Relaxed point defects in BaTiO3 (R3m)

Each is one defect in a periodic cell, named by the atoms that it adds and removes. Nearby atoms may have rearranged, and its site needn't be the most stable one. Unless it was free, the lattice is the bulk crystal's, which may come from another functional.

Ti in place of one O atom (Ba12O35Ti13, charge +2), loosely relaxed in r2SCAN:
60
Lattice="-5.68 6.5587 -4.6628 2.84 8.1984 4.6628 5.68 6.5587 -4.6628" pbc="T T T"
O 1.4 12.286 -6.954
O -2.795 9.761 -6.925
O 2.825 9.87 -6.932
O -1.411 12.299 -6.892
O -0.004 14.701 -6.909
Ti 2.81 8.346 -5.868
Ti -0.038 13.053 -5.889
Ba 2.781 11.505 -4.693
O -2.834 6.544 -4.587
O 2.833 6.503 -4.563
O -4.184 9.032 -4.619
O -1.387 8.984 -4.621
O 1.398 9.049 -4.616
O 4.216 8.974 -4.598
O -0.045 11.45 -4.608
O -1.391 13.935 -4.6
O 2.833 16.363 -4.585
O 1.506 13.894 -4.545
Ba 0.086 16.214 -4.483
O 1.517 18.932 -4.531
O 5.373 11.406 -3.998
Ti 5.644 9.557 -3.598
Ti -0.049 9.832 -3.617
Ti 2.877 14.807 -3.593
Ti -2.907 4.971 -3.528
Ba 5.95 13.703 -2.452
Ba 2.805 8.119 -2.341
Ba -2.855 8.189 -2.328
O -0.023 8.173 -2.316
O -1.564 10.645 -2.3
O 1.307 10.596 -2.279
O 3.249 12.672 -2.289
O -2.811 13.138 -2.302
Ba -0.028 13.097 -2.328
O 1.46 15.467 -2.254
O -1.381 15.561 -2.278
O 4.272 15.632 -2.261
Ba 2.827 18.022 -2.326
O 1.34 5.691 -2.224
O -1.41 5.758 -2.192
O 6.874 10.836 -2.004
Ti 4.864 11.457 -1.999
Ti -0.031 6.669 -1.287
Ti -2.866 11.513 -1.213
Ti 0.024 16.389 -1.194
Ti 2.506 11.318 -1.095
O 4.537 12.123 -0.084
Ba 2.778 4.913 0.008
O 1.495 7.413 0.001
O 2.886 9.797 0.03
Ba -0.09 9.883 -0.001
O -1.39 12.314 0.038
Ba -2.816 14.718 -0.026
Ba 2.878 14.701 -0.033
O -1.375 7.458 0.056
O 1.44 12.36 0.118
Ti 2.954 8.194 1.092
Ti 5.749 13.082 1.064
Ba 2.868 11.494 2.313
O 1.451 9.207 2.393

Ti in place of one O atom (Ba12O35Ti13, charge +4), loosely relaxed in r2SCAN:
60
Lattice="-5.68 6.5587 -4.6628 2.84 8.1984 4.6628 5.68 6.5587 -4.6628" pbc="T T T"
O -1.412 12.235 -6.97
O -2.799 9.71 -6.904
O 2.806 9.898 -6.936
O 1.395 12.287 -6.935
O -0.028 14.655 -6.905
Ti 2.845 8.4 -5.882
Ti -0.023 13.029 -5.909
Ti -2.718 8.221 -5.821
O -2.866 6.517 -4.569
O 2.797 6.482 -4.579
O -4.259 9.013 -4.641
O -1.417 8.981 -4.628
O 4.213 9.018 -4.56
O 1.382 9.075 -4.619
O -0.048 11.452 -4.617
Ba 2.865 11.533 -4.609
O -1.431 13.898 -4.615
O 2.807 16.375 -4.596
O 1.507 13.883 -4.509
Ba 0.075 16.145 -4.43
O 5.407 11.373 -3.823
Ti 5.72 9.575 -3.552
Ti 0.004 9.869 -3.622
Ti 2.878 14.87 -3.625
Ti -2.802 5.066 -3.418
Ba 5.884 13.805 -2.618
O -0.018 8.206 -2.365
Ba 2.832 18.043 -2.364
Ba 0.039 3.287 -2.311
O -1.444 5.73 -2.281
O 1.355 5.674 -2.317
Ba -2.853 8.233 -2.314
Ba 2.835 8.154 -2.334
O 1.4 10.646 -2.286
O -1.556 10.669 -2.308
Ba -0.017 13.083 -2.3
O -1.436 15.499 -2.308
O 4.236 15.673 -2.288
O 3.479 12.535 -2.173
O 1.45 15.461 -2.231
O 6.881 10.548 -2.074
Ti 5.27 11.59 -1.634
Ti 0.03 6.764 -1.306
Ti -2.827 11.565 -1.216
Ti 2.598 11.348 -1.021
O 1.399 7.349 -0.141
O 6.897 12.261 -0.147
Ba 2.896 14.724 -0.052
Ba 2.776 4.926 0.001
O -1.402 7.455 -0.028
O 2.824 9.75 0.036
Ba -0.078 9.956 -0.03
O -1.559 12.286 -0.018
O 4.352 12.041 0.068
O 1.404 12.325 0.051
Ti 3.029 8.213 1.149
Ti 5.666 13.156 1.101
O 2.786 6.558 2.305
O 1.438 9.265 2.42
Ba 2.825 8.16 4.625

Ti in place of one O atom (Ba12O35Ti13, charge +3, atomic moments summing to 0.9 μB), loosely relaxed in r2SCAN:
60
Lattice="-5.68 6.5587 -4.6628 2.84 8.1984 4.6628 5.68 6.5587 -4.6628" pbc="T T T"
O -2.796 9.753 -6.917
O 2.824 9.876 -6.923
O -1.41 12.294 -6.894
O 1.386 12.299 -6.945
O -0.008 14.71 -6.908
Ti 2.826 8.352 -5.896
Ti -0.039 13.034 -5.888
Ba 2.79 11.506 -4.698
O -2.84 6.537 -4.568
O 2.837 6.49 -4.557
O -4.224 9.044 -4.624
O -1.409 8.983 -4.619
O 4.228 8.976 -4.59
O 1.389 9.051 -4.612
O -0.053 11.453 -4.611
O -1.394 13.937 -4.603
O 2.84 16.357 -4.578
O 1.514 13.892 -4.539
Ba 0.103 16.213 -4.477
O 1.515 18.935 -4.536
O 5.355 11.381 -3.945
Ti 5.671 9.544 -3.597
Ti -0.048 9.819 -3.635
Ti 2.891 14.804 -3.609
Ti -2.907 4.981 -3.539
Ba 5.957 13.693 -2.456
Ba 2.799 8.118 -2.348
Ba -2.853 8.195 -2.322
O -0.025 8.184 -2.325
O 1.301 10.602 -2.286
O -1.571 10.652 -2.289
O 3.242 12.669 -2.27
O -2.812 13.129 -2.293
Ba -0.029 13.102 -2.333
O -1.386 15.56 -2.275
O 4.274 15.63 -2.253
Ba 2.837 18.018 -2.337
O 1.339 5.695 -2.221
O -1.405 5.759 -2.199
O 1.455 15.473 -2.237
O 6.883 10.789 -2.005
Ti 4.858 11.494 -1.969
Ti -0.027 6.68 -1.31
Ti -2.871 11.527 -1.235
Ti 0.052 16.385 -1.228
Ti 2.487 11.315 -1.097
O 4.527 12.106 -0.077
Ba 2.778 4.919 0.001
O 1.498 7.418 0.004
O 2.869 9.794 0.037
Ba -0.087 9.88 0.001
O -1.388 12.31 0.049
Ba -2.815 14.732 -0.036
Ba 2.891 14.695 -0.034
O -1.367 7.447 0.055
O 1.429 12.352 0.111
Ti 2.952 8.208 1.071
Ti 5.765 13.097 1.056
Ba 2.876 11.498 2.311
O 1.452 9.222 2.404

Ti in place of one O atom (Ba12O35Ti13, charge +5, atomic moments summing to 0.8 μB), relaxed in r2SCAN:
60
Lattice="-5.68 6.5587 -4.6628 2.84 8.1984 4.6628 5.68 6.5587 -4.6628" pbc="T T T"
O -1.416 12.235 -6.987
O 2.799 9.915 -6.941
O 1.385 12.319 -6.943
O -0.068 14.695 -6.896
O 1.232 17.053 -6.717
Ti 2.853 8.411 -5.895
Ti -0.041 13.015 -5.902
Ti -2.7 8.226 -5.813
O -4.254 9.015 -4.653
O -2.87 6.523 -4.568
O 2.787 6.48 -4.587
O -1.412 8.989 -4.628
O 4.232 9.016 -4.577
O 1.384 9.089 -4.619
O -0.049 11.468 -4.633
Ba 2.866 11.535 -4.596
O -1.431 13.897 -4.627
O 2.814 16.384 -4.597
O 1.518 13.884 -4.501
Ba 0.09 16.109 -4.387
O 5.358 11.324 -3.678
Ti 5.752 9.529 -3.557
Ti 0.014 9.882 -3.623
Ti 2.885 14.885 -3.631
Ti -2.811 5.089 -3.4
Ba 5.87 13.809 -2.626
O -0.019 8.223 -2.371
Ba 2.821 8.159 -2.355
Ba 2.832 18.049 -2.369
Ba 0.045 3.281 -2.302
O -1.443 5.731 -2.279
O 1.36 5.681 -2.327
Ba -2.846 8.233 -2.308
O -1.548 10.675 -2.321
O 1.393 10.667 -2.277
Ba -0.026 13.088 -2.298
O -1.452 15.494 -2.321
O 4.233 15.673 -2.293
O 1.454 15.46 -2.226
O 0.053 17.904 -2.242
O 3.533 12.43 -2.135
Ti 5.352 11.56 -1.559
Ti 0.025 6.789 -1.315
Ti -2.81 11.554 -1.236
Ti 2.558 11.373 -0.973
O 1.395 7.35 -0.151
O 6.836 12.257 -0.238
Ba 2.895 14.747 -0.051
Ba 2.784 4.924 -0.006
O -1.396 7.448 -0.029
O 2.873 9.764 -0.028
Ba -0.086 9.964 -0.03
O -1.584 12.286 -0.029
O 1.389 12.343 0.044
O 4.354 12.016 0.101
Ti 3.028 8.196 1.14
Ti 5.635 13.173 1.113
O 2.779 6.561 2.277
O 1.428 9.279 2.386
Ba 2.812 8.145 4.606

Ti in place of one Ba atom (Ba11O36Ti13, charge +2), loosely relaxed in r2SCAN:
60
Lattice="-5.68 6.5587 -4.6628 2.84 8.1984 4.6628 5.68 6.5587 -4.6628" pbc="T T T"
Ba -0.01 9.872 -6.978
O 1.406 17.179 -6.995
O -2.882 9.785 -6.901
O 2.891 9.796 -6.925
O -1.419 12.281 -6.905
O 1.429 12.275 -6.938
O -0.003 14.696 -6.913
Ti -0.026 13.139 -5.968
Ti 2.707 8.28 -5.852
Ti -2.725 8.275 -5.843
Ba 0.002 6.607 -4.666
O 4.436 8.786 -4.679
Ba 2.846 11.509 -4.65
O -2.848 6.507 -4.576
O 2.896 6.514 -4.587
O -1.482 9.01 -4.615
O 1.496 9.002 -4.634
O 0.007 11.422 -4.585
O 1.446 13.936 -4.606
O -1.43 13.955 -4.569
O 4.245 13.955 -4.608
O 2.839 16.37 -4.584
O 1.421 18.831 -4.615
Ti 2.83 14.758 -3.633
Ti -2.947 5.045 -3.515
Ti -0.027 9.984 -3.415
Ti 5.682 9.985 -3.402
Ba 0.009 3.447 -2.423
O -1.412 5.774 -2.291
O 1.404 5.792 -2.271
Ba -2.857 8.234 -2.317
O 0.006 8.182 -2.264
Ba 2.852 8.219 -2.338
O 4.274 10.612 -2.345
O -1.387 10.655 -2.295
O 1.428 10.66 -2.29
O 2.855 13.088 -2.27
Ba -0.014 13.18 -2.312
Ba 5.68 13.168 -2.315
O 1.352 15.585 -2.266
O 4.325 15.582 -2.271
O -2.844 13.067 -2.243
Ti -0.017 6.607 -1.267
Ti 2.782 11.604 -1.155
Ti -2.82 11.653 -1.09
Ti -0.016 0.901 -0.602
O 1.244 2.214 0.003
O 0.008 4.845 0.046
Ba 2.832 4.954 0.006
Ba -0.001 9.871 0.028
Ba 5.673 9.867 0.023
O -1.414 12.279 0.049
O 1.452 12.301 -0.006
O 4.297 12.329 0.032
O 1.423 7.419 0.102
O 2.854 9.816 0.11
Ti 2.841 8.204 1.04
Ti 5.734 13.201 1.084
O 1.602 8.986 2.602
O 4.083 8.98 2.617

Ti in place of one Ba atom (Ba11O36Ti13, charge +1, atomic moments summing to 0.9 μB), loosely relaxed in r2SCAN:
60
Lattice="-5.68 6.5587 -4.6628 2.84 8.1984 4.6628 5.68 6.5587 -4.6628" pbc="T T T"
Ba -0.009 9.858 -6.973
O 1.407 17.184 -6.98
O -2.868 9.792 -6.91
O 2.876 9.806 -6.93
O -1.428 12.28 -6.902
O 1.434 12.276 -6.929
O -0.003 14.707 -6.89
Ti -0.028 13.143 -5.964
Ti 2.734 8.285 -5.85
Ti -2.744 8.278 -5.846
Ba -0.003 6.604 -4.664
O -2.829 6.5 -4.575
O 2.85 6.507 -4.582
O -4.372 8.841 -4.632
O 4.379 8.847 -4.638
O -1.463 9.009 -4.615
O 1.478 9.005 -4.634
O 0.005 11.425 -4.586
Ba 2.841 11.498 -4.639
O -1.431 13.95 -4.578
O 1.452 13.936 -4.6
O 4.248 13.952 -4.606
O 2.842 16.366 -4.582
O 1.417 18.824 -4.615
Ti 2.83 14.764 -3.615
Ti -2.957 5.038 -3.523
Ti -0.027 9.975 -3.424
Ti 5.681 9.979 -3.416
Ba -0.001 3.435 -2.408
O -1.411 5.773 -2.278
O 1.408 5.779 -2.268
Ba -2.86 8.243 -2.328
O 0.008 8.18 -2.267
Ba 2.85 8.223 -2.345
O -1.387 10.65 -2.289
O 4.274 10.621 -2.331
O 1.426 10.655 -2.29
O -2.838 13.047 -2.258
O 2.857 13.088 -2.266
Ba -0.014 13.17 -2.319
Ba 5.692 13.165 -2.312
O 1.367 15.583 -2.267
O 4.318 15.585 -2.267
O -1.527 15.535 -2.115
Ti -0.015 6.602 -1.263
Ti -2.832 11.648 -1.1
Ti 2.789 11.597 -1.149
Ti -0.004 0.919 -0.613
Ba 2.829 4.944 0.021
Ba -0.001 9.859 0.025
Ba 5.679 9.861 0.016
O -1.407 12.269 0.048
O 1.448 12.291 0
O 4.287 12.309 0.032
O 0.004 4.866 0.054
O 1.429 7.412 0.093
O 2.854 9.813 0.092
Ti 2.839 8.213 1.059
Ti 5.735 13.204 1.087
O 1.543 8.978 2.537
